Tetragonal Zr2Cu3 from first principles

This crystal was built from Ti2Au3 (P4/nmm; itself a constructed crystal) by replacing Ti by Zr, then replacing Au by Cu.

r2SCAN: meta-GGA DFT (our DFT code), gave the structure
HSE12s: hybrid DFT (our DFT code), relaxed for itself
PBEsol: plane-wave DFT (our DFT code), relaxed for itself
MACE-MPA-0: machine-learned potential, relaxed for itself

Computing times, on virtual CPUs of a shared Intel Xeon server
Method | k-points | One run
r2SCAN (our DFT code) | 9×9×2 | 1.8 min on 1 CPU
PBEsol (our DFT code) | 9×9×2 | 65 s on 1 CPU
MS-PBEl (VASP) | 9×9×2 | not given
r2SCAN+SOC (our DFT code) | 9×9×2 | 1.7 min on 2 CPUs
HSE12s (our DFT code) | 9×9×2 | 92 s on 6 CPUs
MACE-MPA-0 | n/a | under 1 s on 1 CPU
One run is the wall time to compute the 10-atom cell from scratch, at fixed geometry with those k-points, plus any analysis of its bands, orbitals and charges, which differs between methods.

HSE12s tends to make a metal's bands too wide and its moments too large, so a GGA is often nearer to measurement. HSE12s is a refit of the screened hybrid HSE06, with more exact exchange of half the range. The density of states is a broadened average over interpolated bands, and can be 20% or more from the value at the Fermi level itself.

Property | r2SCAN | HSE12s | PBEsol | MACE-MPA-0
Formation energy (eV/atom) | −0.125 | n/a | −0.133 | −0.133
Volume per atom (Å³) | 16.09 | 16.43 | 15.69 | 16.40
Bulk modulus (GPa) | n/a | n/a | 135 | 113
Density of states at E_F (states/eV per atom) | 0.55 | 0.44 | 0.55 | n/a
Shear modulus (GPa) | n/a | n/a | 47 | 35
Debye temperature from elasticity (K) | n/a | n/a | 326 | 284
Highest phonon at Γ (cm⁻¹) | 237 | n/a | 236 | 181

It has no band gap in r2SCAN. It has none in HSE12s either.

At 0 K, r2SCAN finds no imaginary vibration at the zone centre, though MACE-MPA-0 finds a vibration that is very soft or unstable.

{"space_group": "P4/nmm (No. 129, origin choice 1)", "abc_angstrom": [3.288, 3.288, 14.885], "angles": [90, 90, 90], "sites": [["Zr", "2c", 0.5, 0, 0.0687], ["Zr", "2c", 0, 0.5, 0.357], ["Cu", "2c", 0.5, 0, 0.255], ["Cu", "2c", 0.5, 0, 0.4606], ["Cu", "2c", 0, 0.5, 0.1743]]}